Relaxed surfaces of HfCa2O4 (Pbca)

Miller indices refer to the conventional cell with roughly a = 5.5 Å, b = 5.8 Å, c = 11.8 Å. A slab's termination, or an adsorbate's site, needn't be the most stable one. Unless it was free, the lattice is the bulk crystal's, which may come from another functional.

A (001) slab (8 Ca, 4 Hf and 16 O atoms), relaxed in r2SCAN+rVV10:
28
Lattice="5.6196 0 0 0 5.7517 0 0 0 24.8948" pbc="T T F"
O 0.526 0.284 7.526
O 2.284 3.16 7.526
Ca 0.167 2.527 7.699
Ca 2.643 5.402 7.699
O 3.866 1.096 9.083
O 4.563 3.971 9.083
Hf 2.827 2.866 9.469
Hf 5.602 5.742 9.469
O 1.071 1.772 9.852
O 1.738 4.648 9.852
Ca 2.867 0.322 11.326
Ca 5.563 3.198 11.326
O 3.343 2.636 11.474
O 5.087 5.512 11.474
O 0.533 2.636 13.42
O 2.277 5.512 13.42
Ca 0.057 0.322 13.569
Ca 2.753 3.198 13.569
O 3.881 1.772 15.042
O 4.548 4.648 15.042
Hf 0.018 2.866 15.426
Hf 2.792 5.742 15.426
O 1.057 1.096 15.812
O 1.753 3.971 15.812
Ca 2.977 2.527 17.196
Ca 5.453 5.402 17.196
O 3.336 0.284 17.368
O 5.094 3.16 17.368

A (100) slab (16 Ca, 8 Hf and 32 O atoms), relaxed in r2SCAN+rVV10:
56
Lattice="5.7517 0 0 0 11.8097 0 0 0 25.6632" pbc="T T F"
O 4.854 0.08 7.71
O 3.774 5.985 7.71
O 0.383 4.03 8.005
O 2.493 9.935 8.005
Ca 2.61 4.148 8.312
Ca 0.266 10.053 8.312
Ca 0.258 1.82 8.613
Hf 5.484 5.812 8.641
Ca 2.618 7.725 8.613
Hf 3.143 11.716 8.641
O 2.659 1.905 8.819
O 0.217 7.81 8.819
O 1.675 5.677 9.762
O 1.201 11.582 9.762
O 4.641 5.488 10.402
O 3.987 11.393 10.402
O 5.451 2.017 10.82
O 3.177 7.922 10.82
Ca 3.136 1.829 11.232
Ca 5.492 7.734 11.232
Hf 0.048 0.051 11.41
Hf 2.828 5.955 11.41
Ca 0.29 4.065 11.545
Ca 2.586 9.97 11.545
O 2.612 3.927 11.903
O 0.264 9.832 11.903
O 1.73 0.461 12.548
O 1.146 6.366 12.548
O 4.605 0.461 13.115
O 4.022 6.366 13.115
O 5.488 3.927 13.76
O 3.14 9.832 13.76
Ca 3.165 4.065 14.118
Ca 5.462 9.97 14.118
Hf 2.924 0.051 14.253
Hf 5.703 5.955 14.253
Ca 0.26 1.829 14.431
Ca 2.616 7.734 14.431
O 2.575 2.017 14.844
O 0.301 7.922 14.844
O 1.765 5.488 15.261
O 1.111 11.393 15.261
O 4.551 5.677 15.901
O 4.077 11.582 15.901
O 5.534 1.905 16.844
O 3.093 7.81 16.844
Hf 2.608 5.812 17.022
Hf 0.268 11.716 17.022
Ca 3.134 1.82 17.05
Ca 5.494 7.725 17.05
Ca 5.486 4.148 17.351
Ca 3.142 10.053 17.351
O 3.259 4.03 17.658
O 5.369 9.935 17.658
O 1.978 0.08 17.953
O 0.898 5.985 17.953

A (010) slab (16 Ca, 8 Hf and 32 O atoms), relaxed in r2SCAN+rVV10:
56
Lattice="5.6196 0 0 0 11.8097 0 0 0 25.9359" pbc="T T F"
O 4.657 6.076 7.738
O 1.847 11.639 7.738
O 2.264 7.855 8.449
O 5.074 9.86 8.449
Ca 2.638 1.775 8.568
Ca 5.448 4.13 8.568
Hf 2.981 6.04 8.72
Hf 0.171 11.675 8.72
O 0.346 1.968 8.838
O 3.156 3.937 8.838
Ca 0.106 7.762 8.837
Ca 2.916 9.953 8.837
O 3.928 0.367 9.801
O 1.118 5.538 9.801
O 3.88 6.312 10.459
O 1.07 11.402 10.459
Ca 0.018 1.793 11.202
Ca 2.827 4.112 11.202
O 0.537 7.907 11.321
O 3.346 9.807 11.321
Hf 0.044 5.938 11.512
Hf 2.854 11.777 11.512
O 2.271 1.98 11.665
O 5.081 3.925 11.665
Ca 2.743 7.749 11.903
Ca 5.553 9.966 11.903
O 4.499 0.389 12.686
O 1.689 5.516 12.686
O 4.499 6.294 13.25
O 1.689 11.421 13.25
Ca 2.743 1.844 14.033
Ca 5.553 4.061 14.033
O 2.271 7.885 14.271
O 5.081 9.83 14.271
Hf 0.044 0.033 14.424
Hf 2.854 5.872 14.424
O 0.537 2.002 14.615
O 3.346 3.902 14.615
Ca 0.018 7.697 14.734
Ca 2.827 10.017 14.734
O 3.88 0.408 15.477
O 1.07 5.497 15.477
O 3.928 6.271 16.135
O 1.118 11.443 16.135
Ca 0.106 1.857 17.099
Ca 2.916 4.048 17.099
O 0.346 7.873 17.098
O 3.156 9.842 17.098
Hf 2.981 0.135 17.216
Hf 0.171 5.77 17.216
Ca 2.638 7.68 17.368
Ca 5.448 10.034 17.368
O 2.264 1.95 17.486
O 5.074 3.955 17.486
O 4.657 0.171 18.198
O 1.847 5.734 18.198

A (111) slab (24 Ca, 12 Hf and 48 O atoms), relaxed in r2SCAN+rVV10 with the first 32 atoms held:
84
Lattice="8.0413 0 0 3.9272 12.475 0 0 0 26.1909" pbc="T T F"
O 6.543 3.916 11.056
O 3.649 10.149 11.071
O 1.685 4.673 11.33
O 8.506 10.916 11.315
Ca 3.923 6.111 11.534
Ca 7.868 6.086 11.607
O 2.357 1.947 11.931
Ca 6.269 12.179 12.03
Ca 10.365 12.204 11.957
O 8.684 8.076 12.248
O 6.122 9.638 12.57
O 5.622 1.698 12.663
O 4.159 4.163 12.829
O 3.908 7.827 12.981
Hf 2.151 3.647 13.095
Hf 6.171 3.647 13.095
Hf 4.114 9.885 13.095
Hf 8.135 9.885 13.095
O 4.321 11.943 13.21
O 8.183 3.131 13.362
O 6.721 5.597 13.527
O 10.147 10.131 13.621
O 7.585 11.693 13.943
Ca 5.905 7.566 14.234
Ca 10.001 7.59 14.161
O 1.944 5.348 14.26
Ca 4.474 1.209 14.584
Ca 0.378 1.184 14.657
O 2.616 2.621 14.861
O 7.763 8.854 14.876
O 5.8 3.378 15.135
O 4.579 9.621 15.12
O 6.045 6.048 7.547
O 4.228 12.287 7.567
Ca 7.917 7.166 8.049
Ca 4.223 7.116 8.099
Ca 6.366 0.869 8.181
Ca 2.056 0.913 8.274
O 5.971 2.924 8.645
O 4.354 9.151 8.692
O 9.986 10.893 8.825
O 1.659 2.925 8.941
O 10.174 6.853 8.878
O 4.19 0.586 8.965
Hf 6.071 4.806 9.144
O 7.821 9.09 9.136
Hf 3.999 11.085 9.129
O 8.05 5.334 9.272
Hf 1.949 4.798 9.38
Hf 8.077 11.083 9.41
O 3.98 4.774 9.56
O 6.034 11.379 9.73
O 7.578 0.45 10.158
Ca 9.994 8.828 10.195
O 5.772 6.686 10.366
Ca 5.86 8.903 10.398
Ca 4.415 2.493 10.559
Ca 8.282 2.453 10.785
Ca 4.06 4.842 15.406
Ca 7.927 4.802 15.632
O 6.571 0.609 15.825
Ca 10.41 10.866 15.793
O 4.764 6.844 16.033
Ca 6.275 10.941 15.996
O 10.236 8.391 16.461
O 8.362 2.521 16.631
Hf 2.352 2.496 16.811
Hf 8.193 8.687 16.781
O 4.292 1.961 16.919
Hf 6.271 2.489 17.047
Hf 4.229 8.685 17.062
O 8.448 10.68 17.055
O 2.642 4.37 17.25
O 8.153 6.708 17.226
O 2.168 0.442 17.313
O 6.283 8.876 17.366
O 6.372 4.37 17.546
O 3.874 10.618 17.499
Ca 2.245 6.382 17.917
Ca 5.976 6.426 18.01
Ca 4.425 0.129 18.142
Ca 0.078 0.178 18.091
O 6.297 1.246 18.644
O 4 7.482 18.624

A (113) slab (32 Ca, 16 Hf and 64 O atoms), relaxed in r2SCAN+rVV10:
112
Lattice="8.0413 0 0 3.7402 16.8784 0 0 0 25.9868" pbc="T T F"
O 3.883 14.8 7.824
O 2.244 0.666 7.902
O 1.909 6.433 7.893
O 4.01 9.139 7.988
O 8.016 13.205 8.258
O 5.993 4.796 8.414
O 5.973 11.291 8.365
O 8.195 2.964 8.523
Ca 5.689 13.756 8.455
Ca 8.283 5.285 8.588
Ca 3.776 5.492 8.558
Ca 1.955 8.463 8.585
Ca 10.239 13.741 8.636
O 4.244 2.333 8.848
Hf 2.091 2.393 8.764
Hf 4.082 10.894 8.929
O 9.976 10.986 8.864
Ca 4.169 16.586 8.915
Ca 5.787 8.297 8.965
Hf 7.931 11.403 8.982
Ca 7.831 16.729 9.038
Hf 6.16 2.934 9.103
O 7.714 9.285 9.695
O 6.651 0.986 9.826
O 3.955 12.74 9.807
O 2.478 4.163 9.898
O 9.399 15.221 10.126
O 6.225 15.345 10.112
O 4.488 6.904 10.159
O 1.804 1.463 10.456
O 7.876 6.399 10.512
O 4.532 9.96 10.588
O 7.9 11.951 10.838
O 2.061 8.339 10.929
O 6.038 3.457 10.99
Ca 3.817 2.692 11.326
O 4.164 0.412 11.423
Ca 7.901 14.116 11.439
Ca 5.958 5.666 11.484
Hf 8.106 8.187 11.473
Ca 10.002 10.821 11.537
Hf 9.921 16.677 11.458
Ca 1.888 5.591 11.568
O 3.907 16.131 11.573
Ca 8.109 2.337 11.679
Hf 3.988 8.235 11.68
Hf 5.929 16.662 11.716
Ca 4.098 13.791 11.769
Ca 6.311 10.724 11.925
O 6.074 8.199 12.102
O 8.317 9.823 12.734
O 8.726 4.117 12.838
O 10.486 12.558 12.801
O 3.544 6.651 12.867
O 6.616 1.166 12.974
O 5.54 12.489 13.012
O 6.469 15.227 13.017
O 9.427 15.306 12.97
O 8.611 7.004 13.12
O 3.429 9.537 13.149
O 1.669 1.097 13.186
O 3.839 3.831 13.253
O 6.081 5.456 13.885
Ca 5.844 2.931 14.061
Ca 3.756 16.742 14.218
Hf 8.168 5.42 14.307
Ca 4.046 11.318 14.308
Hf 9.966 13.871 14.271
Ca 2.154 2.834 14.45
Ca 2.226 8.064 14.418
O 3.947 14.402 14.413
Hf 4.049 5.467 14.514
Ca 6.198 7.989 14.503
Hf 5.975 13.856 14.529
Ca 7.995 16.417 14.548
O 7.991 13.243 14.564
Ca 8.338 10.963 14.661
O 6.117 10.198 14.996
O 4.255 1.704 15.148
O 2.053 5.316 15.058
O 7.623 3.694 15.399
O 4.279 7.255 15.475
O 10.352 12.191 15.53
O 7.668 6.75 15.828
O 9.671 15.188 15.875
O 6.496 15.313 15.861
O 9.678 9.492 16.089
O 8.2 0.914 16.18
O 5.504 12.669 16.161
O 4.442 4.37 16.292
Hf 5.995 10.72 16.884
Ca 8.064 13.805 16.949
Hf 4.224 2.252 17.004
Ca 6.368 5.357 17.022
O 2.179 2.669 17.122
Hf 8.073 2.761 17.058
O 7.911 11.322 17.138
Ca 3.685 13.947 17.072
Hf 10.065 11.262 17.223
Ca 2.159 5.191 17.402
Ca 8.379 8.162 17.429
Ca 3.873 8.369 17.399
Ca 5.657 16.792 17.351
O 3.96 10.691 17.464
Ca 10.206 16.777 17.532
O 6.182 2.364 17.622
O 6.163 8.859 17.573
O 4.14 0.45 17.728
O 8.146 4.515 17.999
O 2.205 7.222 18.093
O 9.911 12.989 18.084
O 3.971 15.734 18.163

A (121) slab (40 Ca, 20 Hf and 80 O atoms), relaxed in r2SCAN+rVV10 with the first 52 atoms held:
140
Lattice="12.6254 0 0 5.0025 12.084 0 0 0 28.371" pbc="T T F"
Ca 13.861 5.715 11.849
O 12.28 9.47 11.868
O 9.779 4.215 12.038
O 5.437 9.412 12.133
O 2.936 4.157 12.304
Ca 7.644 7.922 12.277
Ca 16.75 11.647 12.357
O 14.645 7.71 12.514
O 10.963 1.654 12.578
O 7.37 5.715 12.586
Ca 5.338 1.749 12.882
Hf 11.553 3.601 12.967
Hf 14.055 9.643 12.967
Ca 5.143 5.454 13.052
O 3.112 1.488 13.348
O 12.144 5.548 13.355
O 13.464 11.576 13.419
O 7.545 3.046 13.63
Ca 11.36 7.64 13.576
Ca 7.84 11.365 13.656
O 10.047 9.875 13.8
O 13.328 2.988 13.895
Ca 9.246 1.488 14.085
O 15.829 9.817 14.066
Hf 2.739 3.33 14.218
O 4.868 7.335 14.247
Hf 5.241 9.372 14.218
O 5.613 11.409 14.189
Ca 8.858 5.172 14.351
O 7.278 8.927 14.37
O 4.776 3.672 14.54
O 13.06 8.87 14.635
O 10.559 3.615 14.806
Ca 15.267 7.379 14.779
Ca 11.747 11.104 14.859
O 9.643 7.168 15.016
O 5.96 1.112 15.08
O 2.367 5.173 15.088
Ca 12.961 1.206 15.384
Hf 6.551 3.059 15.469
Hf 9.052 9.101 15.469
Ca 12.766 4.912 15.554
O 10.734 0.945 15.85
O 7.142 5.006 15.857
O 8.461 11.034 15.921
O 2.543 2.503 16.132
Ca 6.357 7.098 16.078
Ca 15.462 10.823 16.158
O 5.044 9.332 16.302
O 8.325 2.446 16.397
Ca 4.243 0.945 16.587
O 10.826 9.275 16.568
O 10.314 9.971 6.907
Ca 2.912 3.06 8.077
Ca 8.601 9.338 8.227
Hf 11.299 10.996 8.161
O 13.412 2.61 8.318
O 5.643 0.712 8.481
O 4.924 4.249 8.674
Ca 0.319 0.424 8.752
O 7.36 11.073 8.807
O 13.144 10.708 8.928
O 10.73 0.391 9.091
O 10.789 4.072 9.057
Ca 6.475 2.693 9.201
Hf 12.701 4.263 9.316
O 14.903 8.555 9.329
Hf 15.224 10.532 9.339
Ca 6.251 6.183 9.371
O 4.599 10.114 9.439
O 2.165 4.72 9.552
O 10.335 10.058 9.615
O 7.117 8.287 9.768
Ca 12.81 8.364 9.848
O 7.858 4.784 9.861
Ca 3.965 0.13 10.042
O 12.363 6.199 10.024
O 3.416 2.254 10.101
Ca 10.25 2.255 10.267
Ca 10.05 5.801 10.385
Hf 6.404 10.158 10.392
Hf 3.932 4.281 10.466
O 8.047 2.024 10.787
O 4.631 6.152 10.915
O 0.923 0.055 10.961
Ca 3.737 8.17 11.006
O 12.614 3.547 11.165
Ca 12.795 11.916 11.208
O 14.967 10.58 11.299
O 5.692 3.532 11.417
Ca 1.681 2.059 11.597
O 8.192 10.309 11.573
Hf 7.731 3.916 11.68
O 9.887 7.84 11.693
Hf 10.209 9.862 11.737
O 10.593 11.926 11.727
O 13.256 10.973 16.516
Hf 10.377 2.781 16.68
Hf 12.884 8.945 16.816
Ca 3.776 4.557 16.866
O 12.581 6.832 16.876
O 14.912 8.468 16.857
O 12.401 3.103 17.019
O 8.06 8.22 17.071
Ca 10.35 6.844 17.273
O 5.599 3.13 17.365
O 4.391 6.579 17.512
Ca 6.804 10.537 17.507
O 0.869 0.517 17.589
O 10.055 4.587 17.661
Ca 7.877 0.631 17.752
Hf 1.491 2.382 17.976
Hf 4.124 8.639 18.049
Ca 7.829 4.418 18.103
Ca 14.365 6.679 18.31
O 5.731 0.419 18.434
O 16.1 10.548 18.434
O 2.017 4.469 18.47
O 10.181 1.91 18.62
O 3.37 1.986 18.837
O 12.762 9.321 18.785
Ca 10.478 10.072 18.809
O 5.867 8.591 19.004
Hf 5.38 2.322 19.14
Hf 7.981 8.126 19.068
Ca 11.85 0.386 19.236
O 7.257 6.193 19.214
O 9.908 7.818 19.213
O 8.253 10.099 19.186
Ca 11.528 3.918 19.383
O 7.436 2.402 19.557
Ca 5.14 6.271 19.688
O 15.685 7.893 19.663
O 13.22 2.423 19.786
Ca 14.543 9.923 19.943
O 4.773 3.952 20.197
Hf 9.224 1.914 20.365
Ca 2.627 3.503 20.39
O 9.738 0.051 20.636
O 10.276 3.308 21.056

A (110) slab (24 Ca, 12 Hf and 48 O atoms), relaxed in r2SCAN+rVV10 with the first 28 atoms held:
84
Lattice="8.0413 0 0 0 11.8097 0 0 0 26.1778" pbc="T T F"
O 4.507 1.985 11.53
O 6.309 11.407 11.666
Ca 4.11 7.734 11.822
Ca 0.014 7.734 11.899
O 0.83 9.825 11.865
Hf 0.28 0 12.084
Hf 4.301 0 12.084
O 6.73 5.502 12.076
O 1.872 6.307 12.092
O 7.772 1.985 12.303
Ca 0.547 4.076 12.269
Ca 4.492 4.076 12.346
O 2.293 0.403 12.502
O 4.095 9.825 12.638
O 2.544 3.92 13.539
O 4.346 6.307 13.675
Ca 2.146 9.981 13.832
O 6.908 7.89 13.875
Ca 6.092 9.981 13.909
O 4.766 0.403 14.086
Hf 2.337 5.905 14.094
Hf 6.358 5.905 14.094
O 7.95 11.407 14.102
Ca 6.625 1.829 14.279
O 5.809 3.92 14.313
Ca 2.529 1.829 14.356
O 0.329 5.502 14.512
O 2.131 7.89 14.648
O 2.265 11.391 7.743
O 0.507 1.999 7.755
Ca 4.03 7.653 8.023
O 4.75 9.737 7.952
O 2.62 5.575 8.057
O 5.833 6.32 8.06
Ca 7.584 7.774 8.068
Hf 0.32 0.118 8.152
Hf 4.208 11.711 8.151
Ca 0.489 4.043 8.345
Ca 4.446 4.141 8.257
O 6.31 0.178 8.438
O 4.094 1.939 8.462
O 0.079 9.781 8.58
O 6.499 3.928 9.421
O 0.23 6.306 9.622
Ca 6.166 10.036 9.798
O 2.817 7.884 9.889
Ca 1.994 9.955 9.867
Hf 2.242 5.907 10.029
O 0.707 0.349 10.078
Ca 6.309 1.813 10.134
Hf 6.258 5.846 10.065
O 3.866 11.396 10.08
Ca 2.556 1.839 10.169
O 1.713 3.914 10.284
O 4.264 5.462 10.462
O 6.1 7.882 10.503
O 0.538 1.977 15.674
O 2.374 11.367 15.716
O 4.925 9.819 15.893
Ca 0.33 7.718 16.044
Ca 4.082 7.743 16.009
Hf 4.397 0.002 16.148
O 2.772 5.492 16.098
O 5.931 6.254 16.1
Hf 0.381 11.751 16.113
O 3.822 1.979 16.289
Ca 4.644 4.05 16.311
Ca 0.473 4.131 16.38
O 6.408 0.401 16.556
O 0.14 9.833 16.757
O 6.559 3.876 17.598
O 0.329 6.082 17.739
O 2.544 7.844 17.716
Ca 6.15 9.948 17.833
Ca 2.193 10.046 17.921
Hf 2.431 5.806 18.026
Hf 6.319 6.023 18.025
O 0.806 0.415 18.118
Ca 7.096 1.869 18.11
O 4.018 11.48 18.121
Ca 2.608 1.748 18.155
O 1.888 3.832 18.226
O 4.374 5.486 18.434
O 6.131 7.904 18.423

A (113) slab (32 Ca, 16 Hf and 64 O atoms), relaxed in r2SCAN+rVV10:
112
Lattice="8.0413 0 0 3.7402 16.8784 0 0 0 26.6005" pbc="T T F"
O 8.173 3.584 7.811
O 8.316 7.062 8.031
O 2.103 0.566 8.236
O 4.082 3.623 8.228
O 5.9 11.814 8.385
O 9.82 15.805 8.398
Ca 2.074 2.683 8.674
Ca 6.142 2.875 8.8
O 6.095 5.453 8.832
Ca 3.977 16.576 8.792
Hf 8.138 5.226 8.858
Ca 7.747 16.707 8.9
Ca 6.447 7.708 9.125
O 4.072 14.272 9.057
O 8.112 13.329 9.16
Hf 5.958 13.594 9.244
Hf 4.149 5.266 9.257
Hf 10.015 14.079 9.284
Ca 1.878 7.639 9.414
Ca 7.908 11.037 9.433
O 2.092 5.312 9.521
Ca 4.367 10.734 9.529
O 4.165 7.408 9.645
O 10.611 12.144 10.14
O 4.839 1.425 10.273
O 6.577 15.279 10.312
O 7.643 3.734 10.379
O 9.495 9.57 10.432
O 6.304 9.69 10.416
O 7.839 6.652 10.693
O 8.023 0.686 10.835
O 4.461 4.511 11.037
O 5.658 12.666 10.977
O 9.879 14.749 11.098
O 2.183 2.535 11.234
Ca 7.832 13.88 11.681
Ca 6.06 0.052 11.802
Hf 8.216 2.474 11.846
Hf 10.096 11.028 11.806
Ca 5.758 16.82 11.82
Hf 4.188 2.544 11.885
Ca 2.178 4.998 11.884
Ca 6.59 5.119 11.863
O 4.065 10.368 11.9
O 8.052 11.543 11.88
Ca 3.803 13.785 11.875
Ca 4.43 8.032 11.957
Ca 8.261 8.317 12.016
Hf 6.057 10.949 12.141
O 6.195 2.478 12.513
O 2.428 7.159 12.68
O 3.837 0.835 12.995
O 8.435 4.221 12.978
O 4.713 15.314 13.134
O 6.583 9.309 13.214
O 10.597 12.432 13.226
O 5.673 6.614 13.374
O 9.687 9.737 13.386
O 3.516 3.732 13.466
O 0.651 1.332 13.606
O 7.834 14.825 13.622
O 5.8 11.887 13.92
O 10.075 16.569 14.088
Hf 2.171 8.098 14.459
Ca 8.008 10.73 14.585
Ca 3.798 11.014 14.644
Ca 4.425 5.261 14.725
O 8.218 7.503 14.721
O 4.163 8.678 14.701
Ca 9.68 13.927 14.738
Ca 6.05 14.048 14.716
Hf 4.04 16.502 14.715
Ca 6.469 2.116 14.798
Ca 2.47 2.227 14.78
Hf 6.173 8.018 14.794
Hf 8.053 16.572 14.755
Ca 8.438 5.166 14.92
O 6.045 16.512 15.367
O 6.39 4.297 15.502
O 2.57 6.38 15.624
O 3.767 14.535 15.563
O 4.507 1.482 15.765
O 8.43 12.394 15.907
O 9.965 9.356 16.185
O 6.775 9.476 16.169
O 8.626 15.312 16.222
O 7.69 0.742 16.327
O 1.651 3.767 16.288
O 5.658 6.902 16.461
O 4.063 11.638 16.955
Ca 3.861 8.312 17.072
O 6.136 13.734 17.08
Ca 8.362 8.009 17.168
Ca 6.35 11.407 17.186
Hf 6.255 4.968 17.317
Hf 4.079 13.78 17.343
Hf 2.27 5.452 17.356
O 8.158 5.717 17.44
O 4.157 4.775 17.544
Ca 9.823 11.338 17.476
Ca 8.522 2.339 17.701
Hf 8.131 13.82 17.742
Ca 4.251 2.47 17.809
O 10.174 13.594 17.769
Ca 10.128 16.171 17.8
Ca 6.155 16.363 17.926
O 6.449 3.242 18.203
O 2.328 7.232 18.215
O 2.385 1.602 18.365
O 4.146 15.423 18.373
O 7.954 11.984 18.57
O 8.097 15.463 18.79

A (120) slab (32 Ca, 16 Hf and 64 O atoms), relaxed in r2SCAN+rVV10 with the first 46 atoms held:
112
Lattice="11.8097 0 0 0 12.6254 0 0 0 25.9218" pbc="T T F"
O 7.89 3.102 11.008
Hf 5.905 3.692 11.041
Hf 0 10.005 11.041
O 3.92 4.283 11.074
Ca 1.829 3.499 11.301
O 11.407 7.968 11.284
Ca 4.076 9.907 11.35
O 9.825 10.377 11.501
O 11.407 2.186 11.555
O 5.502 7.7 11.807
O 3.92 12.134 11.861
Ca 9.981 12.604 12.012
O 5.502 1.918 12.078
Ca 7.734 6.387 12.061
O 9.825 5.603 12.288
Hf 0 6.194 12.321
Hf 5.905 12.506 12.321
O 1.985 6.784 12.354
Ca 4.076 6 12.581
O 6.307 10.469 12.564
Ca 1.829 12.409 12.63
O 7.89 0.253 12.781
O 6.307 4.687 12.835
O 1.985 2.01 13.141
O 0.403 10.202 13.087
Ca 7.734 2.48 13.292
Ca 9.981 8.889 13.341
O 0.403 4.419 13.358
Hf 0 2.382 13.601
O 7.89 8.104 13.568
Hf 5.905 8.695 13.601
O 3.92 9.286 13.634
O 11.407 0.345 13.844
Ca 4.076 2.284 13.91
Ca 1.829 8.501 13.861
O 9.825 2.754 14.061
O 11.407 7.188 14.115
O 5.502 0.077 14.367
O 3.92 4.511 14.421
Ca 9.981 4.981 14.572
O 5.502 6.921 14.638
Ca 7.734 11.39 14.621
O 9.825 10.605 14.848
Hf 5.905 4.883 14.881
Hf 0 11.196 14.881
O 1.985 11.787 14.914
Ca 1.586 2.233 7.661
O 7.614 11.734 7.944
O 0.268 0.2 7.996
O 2.077 4.32 7.993
Ca 10.025 11.615 8.227
O 0.508 7.007 8.381
O 4.01 12.051 8.401
Hf 0.211 5.102 8.607
Hf 5.833 11.334 8.64
O 11.526 2.974 8.745
Ca 4.106 4.795 8.83
O 10.087 5.415 8.886
Ca 1.765 11.374 8.875
O 11.193 9.934 9.083
O 4.073 7.049 9.215
O 5.534 2.722 9.276
Ca 10.232 7.662 9.251
Ca 7.637 1.446 9.456
O 5.717 9.597 9.546
O 9.724 0.613 9.763
Hf 11.69 1.216 9.755
O 1.981 1.641 9.794
Hf 5.905 7.459 9.872
Ca 1.948 7.485 9.965
Ca 4.111 1.11 10.069
O 6.274 5.525 10.087
O 7.923 7.894 10.12
O 6.259 12.374 10.251
O 2.017 9.706 10.49
Ca 9.925 3.96 10.609
O 0.524 5.186 10.582
O 0.391 12.06 10.828
Ca 7.79 9.992 10.852
O 6.296 2.828 15.094
Ca 1.885 4.896 15.07
O 6.429 9.703 15.34
Ca 4.021 10.928 15.312
O 7.922 5.183 15.432
O 0.354 2.515 15.671
O 2.018 6.995 15.801
O 0.369 9.363 15.835
Ca 10.016 1.153 15.853
Hf 0 7.429 16.049
Ca 7.853 7.403 15.956
O 7.886 0.622 16.128
Hf 5.785 1.047 16.167
O 3.82 1.651 16.159
O 11.622 5.292 16.376
Ca 1.732 0.817 16.466
O 11.438 12.166 16.646
Ca 4.327 7.227 16.671
O 9.977 7.839 16.706
O 5.288 4.955 16.838
Ca 7.669 3.515 17.047
O 4.182 9.474 17.035
Ca 10.011 10.093 17.092
O 5.621 11.915 17.177
Hf 11.738 3.554 17.282
Hf 6.116 9.787 17.315
O 9.915 2.838 17.521
O 6.413 7.882 17.54
Ca 4.121 3.273 17.695
O 6.172 2.063 17.925
O 7.982 10.569 17.929
O 1.709 3.155 17.978
Ca 7.491 0.03 18.261

A (110) slab (24 Ca, 12 Hf and 48 O atoms), relaxed in r2SCAN+rVV10:
84
Lattice="8.0413 0 0 0 11.8097 0 0 0 28.5642" pbc="T T F"
Ca 6.35 2.008 7.772
O 6.229 11.786 8.507
O 4.433 2.157 8.59
Ca 7.915 7.552 9.127
O 0.419 9.751 9.192
Hf 4.194 0.174 9.299
O 6.544 5.466 9.306
O 7.828 2.024 9.351
O 1.535 6.142 9.364
Hf 0.103 11.69 9.365
O 2.142 0.259 9.541
Ca 4.331 4.174 9.649
O 4.179 10.056 9.65
Ca 0.376 4.181 9.727
O 2.431 3.908 10.827
Ca 2.244 9.81 10.77
O 4.194 6.199 11.048
Ca 5.951 9.826 11.016
O 6.848 7.826 11.095
O 4.568 0.588 11.165
Hf 2.189 5.978 11.235
O 7.62 11.505 11.222
Hf 6.209 5.902 11.271
Ca 2.302 1.79 11.479
Ca 6.507 1.826 11.511
O 5.701 3.865 11.484
O 0.172 5.449 11.793
O 1.989 7.897 11.89
O 0.42 1.967 12.726
O 2.186 11.381 12.664
O 4.723 9.811 12.915
Ca 0.067 7.691 13.079
Ca 3.956 7.691 13.134
Hf 4.177 11.787 13.23
Hf 0.22 11.753 13.275
O 3.626 1.961 13.447
Ca 4.44 4.059 13.358
O 2.593 5.494 13.379
O 5.812 6.289 13.353
O 6.212 0.383 13.58
Ca 0.441 4.058 13.59
O 8.019 9.807 13.838
O 6.474 3.903 14.726
O 0.24 6.288 14.984
Ca 6.011 9.963 14.974
O 2.826 7.866 15.117
O 0.64 0.384 15.211
Ca 2.012 9.964 15.206
O 3.859 11.399 15.185
Hf 6.232 5.849 15.289
Hf 2.274 5.882 15.334
Ca 2.496 1.786 15.43
Ca 6.385 1.786 15.485
O 1.728 3.906 15.649
O 6.031 7.872 15.839
O 4.265 5.476 15.9
O 4.462 1.992 16.674
O 6.279 11.354 16.772
Ca 4.149 7.695 17.085
Ca 7.985 7.731 17.053
O 0.751 9.77 17.08
Hf 4.263 0.073 17.33
O 6.872 5.6 17.343
Hf 0.243 11.807 17.293
O 1.883 6.493 17.399
O 2.257 0.294 17.516
O 7.644 1.921 17.469
Ca 0.501 3.922 17.549
O 4.021 9.813 17.738
Ca 4.208 3.905 17.794
Ca 6.075 10.086 18.837
O 2.272 4.151 18.915
Ca 2.12 10.079 18.915
O 4.31 6.164 19.023
O 4.917 0.237 19.201
Hf 6.348 5.786 19.2
O 6.665 7.929 19.214
Hf 2.258 6.079 19.265
O 7.948 11.371 19.258
Ca 6.578 1.648 19.437
O 6.032 3.846 19.372
O 2.019 8.062 19.974
O 0.222 5.881 20.057
Ca 0.101 7.913 20.792
